Relaxed crystal structures

Ga2TiO2 (P-3m1), relaxed in r2SCAN:
{"group": "P-3m1", "cell": {"a": 2.919, "c": 11.236}, "sites": [["Ga", "2c", 0, 0, 0.3814], ["Ti", "1a", 0, 0, 0], ["O", "2d", "1/3", "2/3", 0.0882]]}

Ga2TiO2 (Pmma), relaxed in r2SCAN:
{"group": "Pmma", "cell": {"a": 3.673, "b": 3.879, "c": 20.251}, "sites": [["Ti", "2e", 0.25, 0, 0.0618], ["O", "2e", 0.75, 0, 0.0392], ["O", "2f", 0.25, 0.5, 0.0806], ["Ti", "2f", 0.25, 0.5, 0.1729], ["O", "2e", 0.25, 0, 0.158], ["O", "2f", 0.75, 0.5, 0.2044], ["Ga", "2f", 0.75, 0.5, 0.3043], ["Ga", "2e", 0.25, 0, 0.3365], ["Ga", "2e", 0.75, 0, 0.4422], ["Ga", "2f", 0.25, 0.5, 0.4463]]}

Ga2TiO2 (Cm), relaxed in r2SCAN:
{"group": "Cm", "cell": {"a": 44.844, "b": 2.893, "c": 4.651, "beta": 90.05}, "sites": [["Ga", "2a", 0, 0, 0], ["Ga", "2a", 0.0235, 0, 0.4998], ["Ga", "2a", 0.0615, 0, 0.0008], ["Ga", "2a", 0.1449, 0, 0.9853], ["Ga", "2a", 0.4498, 0, 0.9852], ["Ga", "2a", 0.5752, 0, 0.5021], ["Ga", "2a", 0.6309, 0, 0.4866], ["Ga", "2a", 0.9355, 0, 0.4836], ["Ti", "2a", 0.2652, 0, 0.6295], ["Ti", "2a", 0.3653, 0, 0.6248], ["Ti", "2a", 0.7153, 0, 0.1235], ["Ti", "2a", 0.8155, 0, 0.1299], ["O", "2a", 0.1887, 0, 0.0098], ["O", "2a", 0.2302, 0, 0.3605], ["O", "2a", 0.2966, 0, 0.9173], ["O", "2a", 0.3373, 0, 0.347], ["O", "2a", 0.7433, 0, 0.8459], ["O", "2a", 0.784, 0, 0.4171], ["O", "2a", 0.8505, 0, 0.8616], ["O", "2a", 0.8918, 0, 0.5099]]}

Ga2TiO2 (C2221), relaxed in r2SCAN:
{"group": "C222_1", "cell": {"a": 4.82, "b": 26.066, "c": 4.593}, "sites": [["Ga", "8c", 0.2471, 0.0442, 0.1024], ["Ga", "8c", 0.2568, 0.086, 0.6036], ["Ti", "4b", 0, 0.1809, 0.25], ["O", "8c", 0.2685, 0.1584, 0.5283], ["Ti", "4b", 0.5, 0.2131, 0.75], ["O", "8c", 0.2072, 0.2252, 0.0378]]}

Ga2TiO2 (C2221), relaxed in r2SCAN:
{"group": "C222_1", "cell": {"a": 4.628, "b": 107.19, "c": 4.571}, "sites": [["Ga", "8c", 0.2501, 0.011, 0.0907], ["Ga", "8c", 0.2499, 0.0239, 0.5908], ["Ga", "8c", 0.2499, 0.0458, 0.4089], ["Ga", "8c", 0.25, 0.0585, 0.9087], ["Ga", "8c", 0.2502, 0.0805, 0.0933], ["Ga", "8c", 0.2493, 0.093, 0.5918], ["Ga", "8c", 0.247, 0.115, 0.3998], ["Ga", "8c", 0.2576, 0.1263, 0.8987], ["Ti", "4b", 0, 0.1487, 0.25], ["O", "8c", 0.2748, 0.1439, 0.9665], ["Ti", "4b", 0.5, 0.1592, 0.75], ["O", "8c", 0.201, 0.16, 0.4491], ["Ti", "4b", 0, 0.1757, 0.25], ["O", "8c", 0.2994, 0.1734, 0.9523], ["Ti", "4b", 0.5, 0.1866, 0.75], ["O", "8c", 0.196, 0.1879, 0.4497], ["Ti", "4b", 0, 0.2029, 0.25], ["O", "8c", 0.3055, 0.2015, 0.949], ["Ti", "4b", 0.5, 0.2144, 0.75], ["O", "8c", 0.1937, 0.2155, 0.4489], ["Ti", "4b", 0, 0.2303, 0.25], ["O", "8c", 0.3066, 0.2292, 0.9487], ["Ti", "4b", 0.5, 0.2422, 0.75], ["O", "8c", 0.1933, 0.2432, 0.4487]]}

Ga2TiO2 (P2/c), relaxed in r2SCAN:
{"group": "P2/c", "cell": {"a": 6.009, "b": 28.771, "c": 6.454, "beta": 89.62}, "sites": [["Ga", "4g", 0.288, 0.0414, 0.2912], ["Ga", "4g", 0.7885, 0.0413, 0.7888], ["Ga", "4g", 0.0376, 0.0931, 0.0422], ["Ga", "4g", 0.5392, 0.0919, 0.5389], ["Ga", "4g", 0.0415, 0.1757, 0.5472], ["Ga", "4g", 0.5343, 0.1759, 0.001], ["Ga", "4g", 0.224, 0.2183, 0.2051], ["Ga", "4g", 0.7264, 0.2367, 0.7228], ["O", "4g", 0.2492, 0.2835, 0.2479], ["Ti", "2e", 0, 0.3296, 0.25], ["Ti", "2f", 0.5, 0.3267, 0.25], ["Ti", "4g", 0.2496, 0.3357, 0.7466], ["O", "4g", 0.0025, 0.3283, 0.5568], ["O", "4g", 0.4986, 0.3286, 0.5561], ["O", "4g", 0.2501, 0.3726, 0.2491], ["Ti", "2e", 0, 0.447, 0.75], ["Ti", "2f", 0.5, 0.4469, 0.75], ["Ti", "4g", 0.2502, 0.4405, 0.25], ["O", "4g", 0.0002, 0.4427, 0.0543], ["O", "4g", 0.5011, 0.4427, 0.0543], ["O", "4g", 0.25, 0.4003, 0.7517], ["O", "4g", 0.25, 0.4888, 0.7501]]}

Ga2TiO2 (P21), relaxed in r2SCAN:
{"group": "P2_1", "cell": {"a": 4.598, "b": 4.641, "c": 14.016, "beta": 93.1}, "sites": [["Ga", "2a", 0.2747, 0.09, 0.0851], ["Ga", "2a", 0.7608, 0.387, 0.0846], ["Ga", "2a", 0.3246, 0.598, 0.1909], ["Ga", "2a", 0.8252, 0.884, 0.172], ["O", "2a", 0.0104, 0.1942, 0.3425], ["O", "2a", 0.4279, 0.6077, 0.329], ["Ti", "2a", 0.7344, -0.101, 0.3637], ["Ti", "2a", 0.2369, 0.3931, 0.4243], ["O", "2a", 0.9468, 0.695, 0.4506], ["O", "2a", 0.5319, 0.1008, 0.4488]]}

Ga2TiO2 (Pmma), relaxed in r2SCAN:
{"group": "Pmma", "cell": {"a": 3.754, "b": 3.729, "c": 19.539}, "sites": [["Ti", "2e", 0.25, 0, 0.0616], ["O", "2e", 0.75, 0, 0.0396], ["O", "2f", 0.25, 0.5, 0.0835], ["Ga", "2f", 0.25, 0.5, 0.1814], ["O", "2e", 0.25, 0, 0.1673], ["O", "2f", 0.75, 0.5, 0.2238], ["Ga", "2f", 0.75, 0.5, 0.3169], ["Ga", "2e", 0.25, 0, 0.3418], ["Ti", "2e", 0.75, 0, 0.4336], ["Ga", "2f", 0.25, 0.5, 0.456]]}

Ga2TiO2 (P-1), relaxed in r2SCAN:
{"group": "P-1", "cell": {"a": 5.456, "b": 3.813, "c": 58.397, "alpha": 87.23, "beta": 91.33, "gamma": 70.35}, "sites": [["Ti", "2i", 0.1597, 0.8984, 0.0228], ["Ti", "2i", 0.5962, 0.1787, 0.0372], ["O", "2i", 0.7935, 0.1001, 0.01], ["O", "2i", 0.2321, 0.3629, 0.0252], ["O", "2i", 0.5234, 0.7142, 0.035], ["O", "2i", 0.9619, -0.0228, 0.0502], ["Ti", "2i", 0.9147, -0.0241, 0.0828], ["Ti", "2i", 0.3514, 0.2561, 0.097], ["O", "2i", 0.5484, 0.1774, 0.0701], ["O", "2i", 0.9865, 0.4406, 0.0854], ["O", "2i", 0.2783, 0.7917, 0.0951], ["O", "2i", 0.7157, 0.0557, 0.1104], ["Ti", "2i", 0.6671, 0.0551, 0.1429], ["Ti", "2i", 0.1046, 0.3348, 0.1567], ["O", "2i", 0.3009, 0.2555, 0.1302], ["O", "2i", 0.7376, 0.5204, 0.1456], ["O", "2i", 1.0306, 0.8705, 0.1552], ["O", "2i", 0.4654, 0.1384, 0.1708], ["Ti", "2i", 0.415, 0.1393, 0.2033], ["Ti", "2i", 0.8564, 0.4154, 0.2162], ["O", "2i", 1.0457, 0.3356, 0.1902], ["O", "2i", 0.4865, 0.6035, 0.206], ["O", "2i", 0.7738, -0.0459, 0.2177], ["O", "2i", 0.2045, 0.234, 0.2307], ["Ga", "2i", 0.2442, 0.3261, 0.2621], ["Ga", "2i", 0.7215, 0.4021, 0.2657], ["Ga", "2i", 1.1033, 0.8588, 0.2913], ["Ga", "2i", 0.593, 0.9094, 0.2954], ["Ga", "2i", 0.2699, 0.3226, 0.3246], ["Ga", "2i", 0.7832, 0.3071, 0.3233], ["Ga", "2i", 1.1507, 0.8241, 0.3562], ["Ga", "2i", 0.6489, 0.8244, 0.3558], ["Ga", "2i", 0.0282, 0.317, 0.3884], ["Ga", "2i", 0.5239, 0.3446, 0.3891], ["Ga", "2i", 0.8976, 0.8373, 0.4199], ["Ga", "2i", 0.3956, 0.8546, 0.4209], ["Ga", "2i", 0.0578, 0.2669, 0.4521], ["Ga", "2i", 0.5596, 0.2685, 0.4521], ["Ga", "2i", 0.9265, 0.7806, 0.4839], ["Ga", "2i", 0.425, 0.7849, 0.484]]}

Ga2TiO2 (P21212), relaxed in r2SCAN:
{"group": "P2_12_12", "cell": {"a": 4.652, "b": 4.606, "c": 14.335}, "sites": [["Ga", "4c", 0.2518, 0.1317, 0.0461], ["Ga", "4c", 0.2505, 0.4062, 0.2015], ["Ti", "2a", 0, 0, 0.3706], ["O", "4c", 0.2865, 0.2767, 0.3355], ["Ti", "2a", 0.5, 0.5, 0.4306], ["O", "4c", 0.2023, 0.7878, 0.4537]]}

Ga2TiO2 (P2/m), relaxed in r2SCAN:
{"group": "P2/m", "cell": {"a": 4.7, "b": 8.752, "c": 27.614, "beta": 88}, "sites": [["Ti", "1a", 0, 0, 0], ["Ti", "2i", 0, 0.3333, 0], ["O", "4o", 0.796, 0.1665, 0.0336], ["O", "2n", 0.7975, 0.5, 0.0333], ["O", "2m", 0.2873, 0, 0.0514], ["O", "4o", 0.2902, 0.3322, 0.0507], ["Ti", "4o", 0.4852, 0.1665, 0.0815], ["Ti", "2n", 0.4848, 0.5, 0.0811], ["O", "2m", 0.6858, 0, 0.1182], ["O", "4o", 0.6839, 0.3344, 0.1189], ["O", "4o", 0.1979, 0.1666, 0.1382], ["O", "2n", 0.1935, 0.5, 0.1346], ["Ti", "2m", 0.9554, 0, 0.1624], ["Ti", "4o", 0.9656, 0.3332, 0.1614], ["O", "4o", 0.8315, 0.1665, 0.2053], ["O", "2n", 0.8922, 0.5, 0.2081], ["Ga", "2n", 0.903, 0.5, 0.278], ["Ga", "4o", 0.7543, 0.1684, 0.2743], ["Ga", "2m", 0.4014, 0, 0.3199], ["Ga", "2n", 0.4331, 0.5, 0.3197], ["Ga", "4o", 0.1611, 0.2558, 0.3206], ["Ga", "2m", 0.6126, 0, 0.4028], ["Ga", "2n", 0.6034, 0.5, 0.4053], ["Ga", "4o", 0.9352, 0.2517, 0.4044], ["Ga", "2m", 0.0954, 0, 0.4571], ["Ga", "2n", 0.0946, 0.5, 0.4575], ["Ga", "4o", 0.4259, 0.2488, 0.4571]]}

Ga2TiO2 (P2/m), relaxed in r2SCAN:
{"group": "P2/m", "cell": {"a": 6.463, "b": 2.933, "c": 31.4, "beta": 91.95}, "sites": [["Ga", "2m", 0.0169, 0, 0.1351], ["Ga", "2m", 0.2255, 0, 0.2384], ["Ga", "2m", 0.2289, 0, 0.9266], ["Ga", "2m", 0.4103, 0, 0.1281], ["Ga", "2m", 0.428, 0, 0.7977], ["Ga", "2n", 0.0824, 0.5, 0.7974], ["Ga", "2n", 0.1915, 0.5, 0.9952], ["Ga", "2n", 0.426, 0.5, 0.0583], ["Ti", "2m", 0.2409, 0, 0.4444], ["Ti", "2m", 0.2745, 0, 0.6502], ["Ti", "2n", 0.2237, 0.5, 0.3398], ["Ti", "2n", 0.2579, 0.5, 0.5483], ["O", "2m", 0.2174, 0, 0.2992], ["O", "2m", 0.2309, 0, 0.3812], ["O", "2m", 0.2513, 0, 0.5088], ["O", "2m", 0.2654, 0, 0.5932], ["O", "2n", 0.0436, 0.5, 0.446], ["O", "2n", 0.0855, 0.5, 0.662], ["O", "2n", 0.4387, 0.5, 0.446], ["O", "2n", 0.4673, 0.5, 0.6621]]}
